Relaxed structures from a DFT study of Ga on Al's site at the intrinsic stacking fault on (111) in AlP (F-43m)

They can include metastable forms, forms that only their symmetry keeps from distorting, and reference structures, such as a clean host or a free molecule. Many lattices were held, and may come from another functional. Learned potentials proposed many of the starting structures, and made any amorphous part.

A periodic cell with the fault and a point defect at one site (95 Al, 1 Ga and 96 P atoms), relaxed in r2SCAN:
192
Lattice="11.6084 -6.7021 0 0 13.4042 0 0 0 25.2968" pbc="T T T"
P 5.805 -3.351 2.357
P 9.674 -3.35 2.357
P 0 0 2.36
P 3.869 0 2.357
P 7.739 0 2.357
P 1.935 3.351 2.357
P 5.804 3.351 2.357
P 9.674 3.352 2.357
P 0 6.703 2.357
P 3.87 6.703 2.357
P 7.738 6.703 2.357
P 1.935 10.054 2.357
Al 7.74 -4.468 3.146
Al 1.934 -1.117 3.146
Al 5.804 -1.117 3.146
Al 9.674 -1.116 3.146
Al 0 2.235 3.145
Al 3.869 2.234 3.146
Al 7.739 2.234 3.146
Al 1.935 5.586 3.146
Al 5.804 5.585 3.147
Al 9.673 5.585 3.145
Al 0 8.937 3.146
Al 3.87 8.937 3.146
P 7.739 -4.468 5.517
P 1.934 -1.116 5.517
P 5.804 -1.117 5.517
P 9.674 -1.117 5.516
P 0 2.234 5.516
P 3.87 2.234 5.517
P 7.739 2.234 5.516
P 1.935 5.585 5.516
P 5.804 5.585 5.517
P 9.674 5.586 5.516
P 0 8.937 5.517
P 3.869 8.937 5.516
Al 9.674 -5.585 6.306
Al 3.869 -2.234 6.306
Al 7.739 -2.234 6.306
Al 1.935 1.118 6.305
Al 5.804 1.117 6.306
Al 9.674 1.117 6.305
Al 0 4.469 6.305
Al 3.87 4.468 6.306
Al 7.739 4.468 6.305
Al 1.935 7.819 6.306
Al 5.804 7.819 6.306
Al 0 11.171 6.306
P 9.673 -5.585 8.676
P 3.869 -2.234 8.676
P 7.739 -2.234 8.676
P 1.934 1.118 8.675
P 5.804 1.117 8.676
P 9.673 1.117 8.675
P 0 4.469 8.675
P 3.87 4.469 8.675
P 7.739 4.468 8.675
P 1.935 7.82 8.675
P 5.804 7.82 8.676
P 0 11.171 8.675
Al 5.804 -3.351 9.471
Al 9.674 -3.35 9.471
Al 0 0 9.471
Al 3.869 0 9.471
Al 7.739 0 9.471
Al 1.935 3.352 9.471
Al 5.804 3.351 9.471
Al 9.674 3.351 9.471
Al 0 6.703 9.471
Al 3.869 6.702 9.471
Al 7.739 6.702 9.471
Al 1.934 10.054 9.471
P 5.804 -3.351 11.848
P 9.674 -3.351 11.848
P 0 0.001 11.848
P 3.869 0 11.848
P 7.739 0 11.848
P 1.935 3.352 11.847
P 5.804 3.351 11.848
P 9.673 3.351 11.847
P 0 6.703 11.848
P 3.869 6.703 11.848
P 7.739 6.702 11.848
P 1.934 10.054 11.848
Al 9.673 -5.585 12.642
Al 3.869 -2.234 12.642
Al 7.739 -2.234 12.642
Al 1.934 1.118 12.642
Al 5.804 1.117 12.642
Al 9.673 1.117 12.642
Al 0 4.469 12.642
Al 3.869 4.468 12.642
Al 7.739 4.468 12.642
Al 1.935 7.82 12.642
Al 5.804 7.819 12.642
Al 0 11.171 12.641
P 9.674 -5.584 15.019
P 3.869 -2.233 15.019
P 7.739 -2.234 15.019
P 1.935 1.118 15.019
P 5.804 1.118 15.019
P 9.673 1.118 15.019
P 0 4.469 15.019
P 3.869 4.469 15.019
P 7.739 4.469 15.019
P 1.935 7.82 15.019
P 5.804 7.82 15.019
P 0 11.171 15.018
Al 5.804 -3.35 15.807
Al 9.674 -3.35 15.807
Al 0 0.001 15.806
Al 3.869 0.001 15.807
Al 7.739 0.001 15.806
Al 1.935 3.352 15.807
Al 5.804 3.352 15.807
Al 9.674 3.352 15.807
Al 0 6.703 15.807
Al 3.869 6.703 15.806
Al 7.739 6.703 15.807
Al 1.934 10.054 15.807
P 5.804 -3.35 18.177
P 9.674 -3.35 18.177
P 0 0.001 18.176
P 3.869 0.001 18.177
P 7.739 0.001 18.176
P 1.935 3.352 18.177
P 5.804 3.352 18.177
P 9.674 3.352 18.176
P 0 6.704 18.177
P 3.87 6.703 18.176
P 7.739 6.703 18.177
P 1.935 10.055 18.177
Al 7.739 -4.467 18.966
Al 1.934 -1.116 18.966
Al 5.804 -1.116 18.965
Al 9.674 -1.116 18.965
Al 0 2.235 18.965
Al 3.869 2.235 18.967
Al 7.739 2.235 18.965
Al 1.935 5.586 18.965
Al 5.804 5.586 18.965
Al 9.674 5.586 18.965
Al 0 8.938 18.966
Al 3.869 8.937 18.965
P 7.739 -4.466 21.336
P 1.935 -1.116 21.336
P 5.804 -1.116 21.335
P 9.674 -1.115 21.335
P 0 2.236 21.336
P 3.869 2.235 21.337
P 7.739 2.235 21.335
P 1.935 5.587 21.335
P 5.804 5.587 21.335
P 9.674 5.586 21.336
P 0.001 8.938 21.337
P 3.87 8.938 21.335
Al 9.675 -5.584 22.124
Al 3.869 -2.232 22.124
Al 7.739 -2.232 22.125
Al 1.933 1.118 22.125
Al 5.805 1.118 22.125
Al 9.674 1.119 22.125
Al 0 4.47 22.124
Al 3.87 4.469 22.125
Al 7.739 4.469 22.124
Al 1.935 7.821 22.125
Al 5.804 7.821 22.125
Al 0 11.174 22.125
P 9.673 -5.583 24.493
P 3.87 -2.233 24.494
P 7.74 -2.234 24.495
P 1.934 1.118 24.495
P 5.802 1.118 24.495
P 9.674 1.119 24.494
P -0.001 4.469 24.494
P 3.868 4.468 24.494
P 7.739 4.47 24.494
P 1.934 7.821 24.495
P 5.805 7.82 24.495
P 0 11.171 24.495
Al 5.804 -3.35 25.284
Al 9.675 -3.351 25.284
Ga -0.001 0.001 25.286
Al 3.867 0 25.284
Al 7.738 0.001 25.283
Al 1.933 3.351 25.284
Al 5.804 3.352 25.284
Al 9.674 3.354 25.284
Al 0 6.703 25.284
Al 3.869 6.703 25.284
Al 7.741 6.703 25.284
Al 1.935 10.056 25.285
